Relaxed structures from a DFT study of As on N's site at the intrinsic stacking fault on (111) in AlN (F-43m)

They can include metastable forms, forms that only their symmetry keeps from distorting, and reference structures, such as a clean host or a free molecule. Many lattices were held, and may come from another functional. Learned potentials proposed many of the starting structures, and made any amorphous part.

A periodic cell with the fault and a point defect at one site (132 Al, 1 As and 131 N atoms), relaxed in r2SCAN:
264
Lattice="9.2651 -5.3492 0 0 10.6984 0 0 0 27.6933" pbc="T T T"
Al 4.633 -2.675 0.017
Al 7.722 -2.674 0.017
Al 0.002 0 0.015
Al 3.09 0 0.015
Al 6.178 0 0.017
Al 1.546 2.674 0.015
Al 4.635 2.675 0.017
Al 7.723 2.674 0.017
Al 0.001 5.348 0.017
Al 3.09 5.348 0.017
Al 6.179 5.349 0.017
Al 1.546 8.022 0.017
N 4.633 -2.675 1.907
N 7.721 -2.674 1.907
N 0.002 0 1.903
N 3.089 0 1.903
N 6.178 0.001 1.907
N 1.546 2.674 1.903
N 4.636 2.675 1.907
N 7.723 2.674 1.907
N 0.001 5.348 1.907
N 3.09 5.348 1.907
N 6.179 5.35 1.907
N 1.546 8.022 1.907
Al 6.177 -3.566 2.532
Al 1.546 -0.892 2.527
Al 4.633 -0.891 2.528
Al 7.721 -0.891 2.532
Al 0.001 1.783 2.527
Al 3.09 1.783 2.527
Al 6.18 1.783 2.532
Al 1.546 4.456 2.528
Al 4.635 4.458 2.532
Al 7.724 4.458 2.528
Al 0.001 7.13 2.532
Al 3.09 7.13 2.532
N 6.175 -3.565 4.423
N 4.631 -0.89 4.417
N 7.719 -0.891 4.423
N 0 1.783 4.416
N 3.091 1.783 4.416
N 6.18 1.784 4.423
N 1.545 4.454 4.417
N 4.636 4.459 4.423
N 7.725 4.459 4.417
N 0.001 7.129 4.423
N 3.089 7.129 4.423
N 1.545 9.805 4.415
Al 7.721 -4.457 5.041
Al 6.172 -1.78 5.045
Al 1.545 0.891 5.035
Al 4.635 0.892 5.041
Al -0.001 3.566 5.041
Al 3.091 3.566 5.041
Al 6.183 3.569 5.045
Al 1.545 6.234 5.045
Al 0.002 8.913 5.041
Al 3.089 8.913 5.041
Al 7.722 0.891 5.053
Al 4.633 6.24 5.053
N 7.719 -4.454 6.93
N 6.165 -1.777 6.934
N 9.261 -1.784 6.93
N 1.545 0.891 6.923
N 4.635 0.895 6.93
N 7.722 0.891 6.947
N 3.094 3.566 6.93
N 6.19 3.573 6.934
N 1.545 6.226 6.934
N 4.633 6.24 6.947
N 0.003 8.911 6.93
N 3.087 8.911 6.93
Al 7.709 -2.667 7.545
Al 3.091 -0.001 7.544
Al 1.545 2.676 7.543
Al 4.646 2.682 7.545
Al 9.264 5.348 7.543
Al 1.545 8.008 7.546
Al 4.628 -2.673 7.57
Al 6.173 0.003 7.57
Al 7.727 2.676 7.57
Al 0 5.343 7.57
Al 3.09 5.343 7.57
Al 6.182 5.352 7.57
N 7.693 -2.659 9.426
N 0 0 9.43
N 3.089 -0.001 9.43
N 1.545 2.675 9.43
N 4.661 2.69 9.426
N 1.545 7.991 9.426
N 6.168 0.007 9.465
N 9.264 -0.011 9.465
N 7.732 2.678 9.465
N 3.09 5.338 9.465
N 6.186 5.356 9.465
N 4.623 8.027 9.465
Al 9.234 -3.548 10.011
Al 3.12 1.801 10.011
Al 1.545 9.77 10.011
Al 6.17 -3.558 10.089
Al 4.624 -0.886 10.095
Al 7.71 -0.89 10.088
Al 6.184 1.791 10.089
Al 1.545 4.446 10.095
Al 4.644 4.459 10.089
Al 7.731 4.463 10.094
Al 0.005 7.122 10.089
Al 3.085 7.122 10.089
N 9.219 -3.539 11.878
N 3.135 1.81 11.878
N 1.545 9.752 11.878
N 6.169 -3.555 11.983
N 4.617 -0.883 11.998
N 7.707 -0.891 11.983
N 6.185 1.794 11.983
N 1.544 4.439 11.998
N 4.647 4.458 11.983
N 7.737 4.467 11.998
N 0.007 7.119 11.983
N 3.083 7.119 11.983
Al 1.544 0.891 12.265
Al 7.721 -4.442 12.612
Al 6.163 -1.776 12.622
Al 9.251 -1.791 12.612
Al 4.633 0.907 12.612
Al 7.721 0.891 12.608
Al 3.103 3.558 12.612
Al 6.191 3.574 12.622
Al 1.545 6.224 12.622
Al 4.633 6.24 12.608
Al 0.014 8.907 12.612
Al 3.075 8.907 12.612
N 6.153 -1.77 14.515
N 9.202 -1.713 14.509
As 1.544 0.891 14.496
N 4.726 0.911 14.509
N 7.721 0.891 14.493
N 9.237 3.475 14.509
N 3.153 3.636 14.509
N 6.201 3.58 14.515
N 1.545 6.213 14.515
N 4.633 6.241 14.493
N 7.628 6.26 14.509
N 3.118 8.825 14.509
Al 4.607 -0.877 15.131
Al 7.673 -0.849 15.132
Al 9.253 1.719 15.132
Al 6.238 1.804 15.132
Al 1.545 4.428 15.132
Al 4.682 4.5 15.132
Al 7.747 4.472 15.131
Al 3.101 7.069 15.132
Al 6.116 7.153 15.132
Al 8.998 -3.412 15.252
Al 3.356 1.937 15.252
Al 1.544 9.498 15.251
N 4.623 -0.886 17.028
N 7.709 -0.882 17.024
N 6.191 1.789 17.024
N 9.264 1.767 17.024
N 1.545 4.445 17.028
N 4.646 4.467 17.024
N 7.732 4.463 17.028
N 3.091 7.117 17.024
N 6.163 7.138 17.024
N 9.208 -3.533 17.101
N 3.147 1.816 17.101
N 1.545 9.74 17.101
Al 6.171 -1.779 17.643
Al 1.545 0.891 17.593
Al 6.184 3.57 17.643
Al 1.545 6.233 17.643
Al 9.254 -1.757 17.68
Al 4.661 0.888 17.68
Al 7.721 0.891 17.654
Al 9.249 3.543 17.68
Al 3.1 3.592 17.68
Al 4.633 6.241 17.654
Al 7.693 6.237 17.68
Al 3.106 8.892 17.68
N 6.18 -1.785 19.539
N 1.545 0.891 19.516
N 7.722 0.891 19.545
N 6.175 3.564 19.539
N 1.545 6.243 19.539
N 4.633 6.241 19.545
N 4.645 0.886 19.561
N 0 3.578 19.561
N 3.091 3.578 19.561
N 9.256 3.559 19.561
N 7.71 6.235 19.561
N 3.099 8.908 19.561
Al 4.641 -2.677 20.179
Al 7.722 -2.675 20.174
Al 0.004 0.001 20.163
Al 3.086 0.001 20.164
Al 6.184 -0.006 20.179
Al 1.545 2.671 20.163
Al 4.633 2.674 20.174
Al 7.714 2.672 20.179
Al 6.172 5.343 20.179
Al 0.003 5.357 20.179
Al 3.087 5.357 20.179
Al 1.545 8.024 20.174
N 4.637 -2.676 22.066
N 7.722 -2.675 22.063
N 0.003 0.001 22.056
N 3.088 0 22.057
N 6.181 -0.003 22.066
N 1.546 2.673 22.056
N 4.634 2.674 22.063
N 7.719 2.673 22.066
N 6.175 5.347 22.066
N 0.002 5.352 22.066
N 3.089 5.352 22.066
N 1.546 8.023 22.063
Al 6.18 -3.568 22.689
Al 1.546 -0.891 22.683
Al 4.633 -0.891 22.685
Al 7.724 -0.892 22.689
Al 0.002 1.782 22.683
Al 3.089 1.782 22.683
Al 6.177 1.781 22.689
Al 1.546 4.456 22.685
Al 4.632 4.457 22.689
Al 7.723 4.458 22.685
Al 0.001 7.134 22.689
Al 3.09 7.134 22.689
N 6.178 -3.567 24.577
N 1.546 -0.892 24.573
N 4.633 -0.891 24.574
N 7.723 -0.892 24.577
N 0.002 1.783 24.573
N 3.09 1.782 24.573
N 6.178 1.782 24.576
N 1.546 4.456 24.574
N 4.634 4.457 24.577
N 7.724 4.458 24.574
N 0.002 7.132 24.576
N 3.09 7.132 24.576
Al 7.723 -4.458 25.198
Al 3.089 -1.783 25.198
Al 6.178 -1.783 25.198
Al 1.546 0.891 25.196
Al 4.634 0.892 25.198
Al 7.723 0.891 25.199
Al 0.002 3.565 25.198
Al 3.09 3.565 25.198
Al 6.179 3.566 25.198
Al 1.546 6.239 25.198
Al 4.634 6.24 25.199
Al 0.002 8.915 25.198
N 7.723 -4.457 27.086
N 3.089 -1.784 27.086
N 6.177 -1.783 27.087
N 1.546 0.891 27.084
N 4.634 0.892 27.086
N 7.723 0.891 27.088
N 0.001 3.565 27.086
N 3.091 3.565 27.086
N 6.18 3.566 27.087
N 1.546 6.239 27.087
N 4.634 6.24 27.088
N 0.002 8.915 27.086

A periodic cell with the fault and a point defect at one site (132 Al, 1 As and 131 N atoms), relaxed in r2SCAN:
264
Lattice="9.2651 -5.3492 0 0 10.6984 0 0 0 27.6933" pbc="T T T"
Al 4.634 -2.675 0.024
Al 7.722 -2.677 0.024
Al 3.089 -0.001 0.027
Al 6.179 -0.002 0.024
Al 1.546 2.673 0.027
Al 4.633 2.673 0.027
Al 7.721 2.673 0.024
Al 0.002 5.348 0.024
Al 3.089 5.349 0.023
Al 6.177 5.348 0.024
Al 1.545 8.023 0.024
Al 0 10.696 0.023
N 4.633 -2.675 1.915
N 7.721 -2.676 1.915
N 3.089 0 1.916
N 6.178 -0.001 1.914
N 1.545 2.673 1.916
N 4.633 2.673 1.917
N 7.721 2.673 1.915
N 0.001 5.348 1.915
N 3.089 5.349 1.914
N 6.177 5.349 1.915
N 1.544 8.023 1.915
N 0 10.697 1.914
Al 6.177 -3.567 2.539
Al 1.544 -0.892 2.539
Al 4.633 -0.892 2.539
Al 7.722 -0.893 2.539
Al 0.001 1.782 2.539
Al 3.089 1.782 2.541
Al 6.177 1.782 2.539
Al 1.545 4.457 2.539
Al 4.633 4.457 2.539
Al 7.721 4.456 2.539
Al 0 7.131 2.539
Al 3.089 7.132 2.539
N 6.177 -3.567 4.43
N 1.544 -0.892 4.429
N 4.633 -0.892 4.429
N 7.721 -0.892 4.429
N 0 1.782 4.429
N 3.089 1.783 4.431
N 6.177 1.782 4.429
N 1.544 4.457 4.429
N 4.633 4.457 4.429
N 7.721 4.457 4.429
N 0 7.132 4.43
N 3.089 7.132 4.429
Al 7.721 -4.458 5.053
Al 3.089 -1.783 5.054
Al 6.177 -1.783 5.053
Al 1.544 0.891 5.054
Al 4.633 0.891 5.054
Al 7.721 0.891 5.053
Al 0.001 3.565 5.054
Al 3.089 3.566 5.054
Al 6.177 3.565 5.054
Al 1.544 6.24 5.053
Al 4.633 6.24 5.053
Al 0.001 8.915 5.053
N 7.722 -4.457 6.942
N 3.088 -1.784 6.944
N 6.175 -1.783 6.942
N 1.544 0.891 6.943
N 4.632 0.891 6.943
N 7.72 0.892 6.942
N 0 3.566 6.944
N 3.088 3.566 6.943
N 6.177 3.566 6.944
N 1.544 6.239 6.942
N 4.633 6.239 6.942
N 0.002 8.915 6.942
Al 7.718 -2.673 7.566
Al 0 0 7.567
Al 3.088 0 7.566
Al 6.177 0 7.567
Al 9.262 0.001 7.566
Al 1.544 2.674 7.566
Al 4.632 2.674 7.566
Al 7.723 2.676 7.566
Al 3.088 5.349 7.567
Al 6.179 5.35 7.566
Al 1.544 8.02 7.566
Al 4.632 8.02 7.566
N 7.715 -2.67 9.454
N 0.001 0 9.457
N 3.088 -0.001 9.457
N 6.176 0 9.457
N 9.258 0.003 9.454
N 1.544 2.675 9.457
N 4.633 2.675 9.457
N 7.727 2.679 9.454
N 3.088 5.348 9.457
N 6.184 5.352 9.454
N 1.545 8.016 9.454
N 4.631 8.016 9.454
Al 6.177 -3.566 10.087
Al 9.256 -3.562 10.072
Al 4.633 -0.902 10.072
Al 7.719 -0.89 10.089
Al 3.088 1.783 10.079
Al 6.186 1.788 10.072
Al 1.535 4.463 10.072
Al 4.641 4.463 10.072
Al 7.723 4.459 10.089
Al 0 7.132 10.087
Al 3.088 7.129 10.089
Al 1.544 9.796 10.072
N 6.177 -3.566 11.98
N 9.246 -3.558 11.956
N 4.635 -0.912 11.956
N 7.721 -0.892 11.983
N 3.088 1.783 11.989
N 6.196 1.791 11.956
N 1.527 4.47 11.956
N 4.649 4.47 11.956
N 7.721 4.458 11.983
N 0 7.132 11.98
N 3.088 7.132 11.983
N 1.542 9.786 11.956
Al 1.504 0.869 12.542
Al 4.672 0.869 12.542
Al 3.088 3.612 12.541
Al 3.088 -1.781 12.611
Al 6.18 -1.787 12.611
Al 7.726 0.89 12.611
Al 0.001 3.565 12.611
Al 6.175 3.565 12.611
Al 9.262 3.563 12.611
Al 1.543 6.245 12.611
Al 4.634 6.246 12.611
Al 7.716 6.24 12.611
N 1.491 0.861 14.396
N 4.685 0.861 14.396
N 3.088 3.627 14.396
N 3.089 -1.766 14.505
N 6.187 -1.787 14.495
N 7.729 0.884 14.495
N 0.015 3.557 14.505
N 6.162 3.557 14.505
N 9.255 3.562 14.495
N 7.713 6.233 14.495
N 1.546 6.251 14.495
N 4.63 6.251 14.495
Al 3.088 1.783 14.735
Al 6.177 -3.566 15.114
Al 1.53 -0.885 15.119
Al 4.647 -0.884 15.119
Al 7.732 -0.898 15.118
Al -0.001 1.767 15.118
Al 6.178 1.767 15.118
Al 1.557 4.466 15.118
Al 4.619 4.466 15.118
Al 7.71 4.451 15.118
Al 0 7.132 15.114
Al 3.088 7.145 15.118
N 6.177 -3.567 17
N 9.174 -3.589 17.014
N 4.699 -0.961 17.014
N 7.747 -0.907 17.009
As 3.089 1.782 16.985
N 6.27 1.76 17.014
N 7.696 4.442 17.009
N 1.519 4.548 17.014
N 4.66 4.548 17.014
N 0.001 7.132 17
N 3.089 7.161 17.009
N 1.479 9.738 17.014
Al 3.089 -1.754 17.624
Al 6.23 -1.822 17.633
Al 7.782 0.865 17.633
Al 9.213 3.527 17.633
Al 0.026 3.551 17.624
Al 6.152 3.551 17.624
Al 7.662 6.214 17.633
Al 1.538 6.305 17.633
Al 4.64 6.305 17.633
Al 1.286 0.741 17.762
Al 4.893 0.741 17.763
Al 3.089 3.865 17.762
N 3.089 -1.767 19.524
N 6.201 -1.791 19.535
N 7.739 0.874 19.535
N 0.016 3.557 19.524
N 6.163 3.557 19.524
N 9.243 3.558 19.535
N 7.705 6.223 19.535
N 1.551 6.263 19.534
N 4.628 6.263 19.534
N 1.489 0.858 19.625
N 4.69 0.858 19.625
N 3.089 3.629 19.624
Al 4.638 -2.655 20.159
Al 7.738 -2.689 20.159
Al 3.089 0.001 20.177
Al 6.225 -0.028 20.217
Al 1.547 2.673 20.177
Al 4.632 2.673 20.177
Al 7.706 2.66 20.159
Al 0.021 5.342 20.159
Al 6.158 5.342 20.159
Al 9.219 5.321 20.217
Al 3.09 5.402 20.217
Al 1.541 8.043 20.159
N 4.635 -2.666 22.053
N 7.73 -2.682 22.053
N 3.089 -0.001 22.072
N 6.198 -0.013 22.092
N 1.546 2.673 22.072
N 4.633 2.673 22.072
N 7.714 2.667 22.054
N 0.011 5.344 22.053
N 6.168 5.344 22.054
N 9.246 5.336 22.092
N 3.09 5.371 22.092
N 1.544 8.032 22.053
Al 6.178 -3.567 22.677
Al 1.542 -0.889 22.693
Al 4.637 -0.889 22.693
Al 7.74 -0.903 22.696
Al 0.003 1.777 22.693
Al 3.089 1.782 22.694
Al 6.176 1.777 22.693
Al 7.704 4.446 22.695
Al 1.55 4.457 22.693
Al 4.629 4.457 22.693
Al 0.001 7.131 22.677
Al 3.089 7.152 22.695
N 6.178 -3.568 24.57
N 4.635 -0.893 24.583
N 7.73 -0.897 24.583
N 0.001 1.78 24.583
N 3.089 1.782 24.584
N 6.178 1.78 24.583
N 1.546 4.457 24.583
N 4.633 4.457 24.583
N 7.714 4.452 24.583
N 0.001 7.131 24.57
N 3.089 7.14 24.583
N 1.544 9.806 24.583
Al 3.089 -1.78 25.208
Al 6.18 -1.786 25.201
Al 1.545 0.89 25.206
Al 4.634 0.89 25.206
Al 7.724 0.888 25.201
Al 0.005 3.562 25.208
Al 3.089 3.565 25.206
Al 6.173 3.562 25.208
Al 9.264 3.564 25.201
Al 1.546 6.242 25.201
Al 4.633 6.242 25.201
Al 7.72 6.238 25.201
N 3.089 -1.783 27.097
N 6.179 -1.785 27.092
N 1.545 0.89 27.096
N 4.634 0.89 27.096
N 7.723 0.89 27.092
N 0.002 3.564 27.097
N 3.089 3.565 27.096
N 6.176 3.564 27.097
N 1.545 6.241 27.092
N 4.634 6.241 27.092
N 7.721 6.239 27.092
N 0 8.913 27.092

A periodic cell with the fault and a point defect at one site (132 Al, 1 As and 131 N atoms), relaxed in r2SCAN:
264
Lattice="9.2651 -5.3492 0 0 10.6984 0 0 0 27.6933" pbc="T T T"
Al 7.72 -2.674 0.012
Al 0.002 0 0.009
Al 3.089 -0.001 0.008
Al 6.176 0.001 0.009
Al 1.544 2.675 0.008
Al 4.634 2.675 0.009
Al 7.723 2.675 0.012
Al -0.001 5.35 0.012
Al 3.089 5.347 0.009
Al 6.179 5.35 0.013
Al 1.545 8.022 0.012
Al 4.633 8.022 0.012
N 7.719 -2.673 1.903
N 0.003 0.001 1.898
N 3.089 -0.001 1.898
N 6.174 0.002 1.898
N 9.263 0.001 1.903
N 1.544 2.675 1.898
N 4.634 2.675 1.898
N 7.724 2.676 1.903
N 3.089 5.346 1.898
N 6.18 5.35 1.903
N 1.545 8.02 1.903
N 4.633 8.021 1.903
Al 6.177 -3.566 2.532
Al 4.632 -0.893 2.521
Al 7.716 -0.889 2.524
Al -0.001 1.784 2.521
Al 3.089 1.783 2.517
Al 6.178 1.784 2.521
Al 1.543 4.458 2.521
Al 4.635 4.458 2.522
Al 7.727 4.46 2.525
Al 0.001 7.132 2.532
Al 3.089 7.126 2.524
Al 1.545 9.805 2.521
N 6.177 -3.566 4.426
N 9.263 -3.563 4.411
N 4.631 -0.895 4.411
N 7.71 -0.885 4.413
N 3.089 1.783 4.406
N 6.179 1.786 4.411
N 1.541 4.457 4.411
N 4.637 4.458 4.411
N 7.732 4.464 4.414
N 0 7.132 4.426
N 3.089 7.119 4.413
N 1.546 9.803 4.411
Al 7.725 -4.455 5.05
Al 6.172 -1.782 5.049
Al 9.253 -1.776 5.025
Al 1.543 0.891 5.026
Al 4.634 0.891 5.026
Al 7.718 0.895 5.05
Al 3.089 3.568 5.026
Al 6.189 3.573 5.025
Al 1.544 6.236 5.05
Al 4.634 6.236 5.05
Al 0.005 8.917 5.05
Al 3.089 8.901 5.025
N 7.728 -4.452 6.944
N 6.168 -1.78 6.944
N 9.238 -1.768 6.907
N 1.544 0.891 6.916
N 4.633 0.891 6.916
N 7.714 0.897 6.944
N 3.088 3.566 6.916
N 6.204 3.581 6.908
N 1.543 6.232 6.944
N 4.634 6.232 6.944
N 0.009 8.918 6.944
N 3.089 8.884 6.907
Al 3.088 -0.038 7.498
Al 1.511 2.694 7.498
Al 4.665 2.694 7.498
Al 7.715 -2.668 7.568
Al 0.006 0.003 7.571
Al 6.171 0.003 7.571
Al 9.256 0.002 7.569
Al 7.727 2.681 7.568
Al 3.089 5.342 7.571
Al 6.186 5.351 7.569
Al 1.547 8.015 7.568
Al 4.63 8.015 7.568
N 3.088 -0.056 9.37
N 1.495 2.703 9.37
N 4.681 2.702 9.37
N 7.715 -2.668 9.463
N 0.006 0.003 9.47
N 6.171 0.003 9.471
N 9.256 0.001 9.463
N 7.726 2.682 9.463
N 3.088 5.343 9.471
N 6.185 5.35 9.463
N 1.548 8.016 9.463
N 4.629 8.016 9.463
Al 3.088 1.783 9.743
Al 6.177 -3.567 10.088
Al 9.261 -3.563 10.093
Al 4.632 -0.896 10.093
Al 7.718 -0.89 10.101
Al 6.18 1.786 10.093
Al 1.54 4.459 10.093
Al 4.637 4.459 10.093
Al 7.724 4.46 10.101
Al 0 7.132 10.088
Al 3.089 7.128 10.101
Al 1.545 9.802 10.093
N 6.176 -3.566 11.981
N 9.169 -3.572 11.999
N 4.685 -0.971 11.999
N 7.734 -0.899 12.003
As 3.088 1.783 11.971
N 6.273 1.778 11.998
N 7.707 4.45 12.003
N 1.501 4.544 11.999
N 4.675 4.544 11.999
N 0 7.132 11.981
N 3.088 7.149 12.003
N 1.491 9.727 11.999
Al 3.088 -1.768 12.637
Al 6.219 -1.827 12.629
Al 7.78 0.877 12.629
Al 9.222 3.523 12.629
Al 0.013 3.559 12.637
Al 6.163 3.559 12.637
Al 7.662 6.226 12.629
Al 1.528 6.299 12.629
Al 4.649 6.3 12.629
Al 1.276 0.737 12.731
Al 4.901 0.737 12.731
Al 3.088 3.876 12.73
N 3.088 -1.776 14.527
N 6.188 -1.792 14.52
N 7.734 0.887 14.52
N 0.006 3.562 14.527
N 6.171 3.563 14.527
N 9.254 3.557 14.52
N 7.708 6.236 14.52
N 1.542 6.255 14.52
N 4.635 6.255 14.52
N 1.486 0.858 14.586
N 4.69 0.858 14.586
N 3.088 3.633 14.586
Al 6.177 -3.566 15.15
Al 7.725 -0.894 15.142
Al 3.088 1.783 15.075
Al 7.717 4.455 15.142
Al 0 7.132 15.15
Al 3.088 7.137 15.142
Al 9.239 -3.561 15.172
Al 4.642 -0.917 15.172
Al 6.203 1.788 15.172
Al 1.527 4.478 15.172
Al 4.65 4.478 15.172
Al 1.535 9.782 15.172
N 6.177 -3.566 17.031
N 9.254 -3.56 17.046
N 4.633 -0.905 17.046
N 7.718 -0.89 17.028
N 3.088 1.783 16.99
N 6.188 1.789 17.046
N 1.533 4.464 17.045
N 4.644 4.464 17.045
N 7.724 4.459 17.028
N 0 7.132 17.031
N 3.088 7.129 17.028
N 1.544 9.794 17.046
Al 1.548 0.894 17.628
Al 4.629 0.894 17.628
Al 3.088 3.562 17.628
Al 6.179 -1.785 17.653
Al 9.259 -1.779 17.657
Al 7.724 0.89 17.653
Al 6.183 3.57 17.657
Al 9.262 3.564 17.653
Al 1.544 6.244 17.653
Al 4.633 6.244 17.653
Al 7.717 6.239 17.653
Al 3.088 8.908 17.657
N 6.178 -1.784 19.542
N 9.263 -1.782 19.545
N 1.546 0.892 19.527
N 4.631 0.892 19.526
N 7.723 0.891 19.542
N 3.089 3.564 19.527
N 6.179 3.567 19.545
N 9.264 3.565 19.542
N 1.544 6.242 19.542
N 4.633 6.242 19.542
N 7.719 6.24 19.542
N 3.088 8.912 19.545
Al 4.633 -2.675 20.169
Al 7.721 -2.675 20.169
Al 0.003 0.001 20.16
Al 3.088 0.002 20.157
Al 6.174 0.001 20.16
Al 1.546 2.674 20.157
Al 4.631 2.674 20.157
Al 7.721 2.674 20.169
Al 0 5.35 20.169
Al 3.088 5.346 20.16
Al 6.176 5.35 20.169
Al 1.543 8.024 20.169
N 3.089 0 22.05
N 1.545 2.674 22.05
N 4.632 2.674 22.05
N 4.633 -2.675 22.058
N 7.721 -2.675 22.058
N 0.002 0.001 22.052
N 6.175 0.001 22.052
N 7.722 2.675 22.058
N 0 5.349 22.058
N 3.089 5.347 22.052
N 6.177 5.349 22.058
N 1.544 8.023 22.058
Al 6.177 -3.566 22.682
Al 1.545 -0.891 22.677
Al 4.632 -0.891 22.677
Al 7.719 -0.891 22.679
Al 0.001 1.783 22.677
Al 3.089 1.783 22.674
Al 6.176 1.783 22.677
Al 1.545 4.456 22.678
Al 4.633 4.457 22.678
Al 7.723 4.458 22.679
Al 0 7.132 22.682
Al 3.089 7.13 22.679
N 6.177 -3.566 24.571
N 1.545 -0.892 24.568
N 4.632 -0.892 24.568
N 7.72 -0.891 24.569
N 0.001 1.784 24.568
N 3.089 1.783 24.565
N 6.177 1.784 24.568
N 1.544 4.457 24.568
N 4.633 4.457 24.568
N 7.723 4.458 24.569
N 0 7.132 24.571
N 3.089 7.13 24.569
Al 7.722 -4.457 25.192
Al 6.176 -1.783 25.192
Al 1.545 0.892 25.19
Al 4.632 0.892 25.19
Al 7.72 0.892 25.192
Al -0.001 3.567 25.191
Al 3.089 3.565 25.19
Al 6.178 3.567 25.192
Al 1.544 6.239 25.192
Al 4.633 6.24 25.192
Al 0.001 8.915 25.193
Al 3.089 8.914 25.192
N 7.722 -4.457 27.082
N 6.176 -1.783 27.082
N 1.545 0.892 27.079
N 4.632 0.892 27.079
N 7.721 0.892 27.082
N -0.001 3.567 27.081
N 3.089 3.565 27.079
N 6.179 3.567 27.082
N 1.544 6.239 27.082
N 4.634 6.239 27.082
N 0.002 8.915 27.082
N 3.089 8.914 27.081
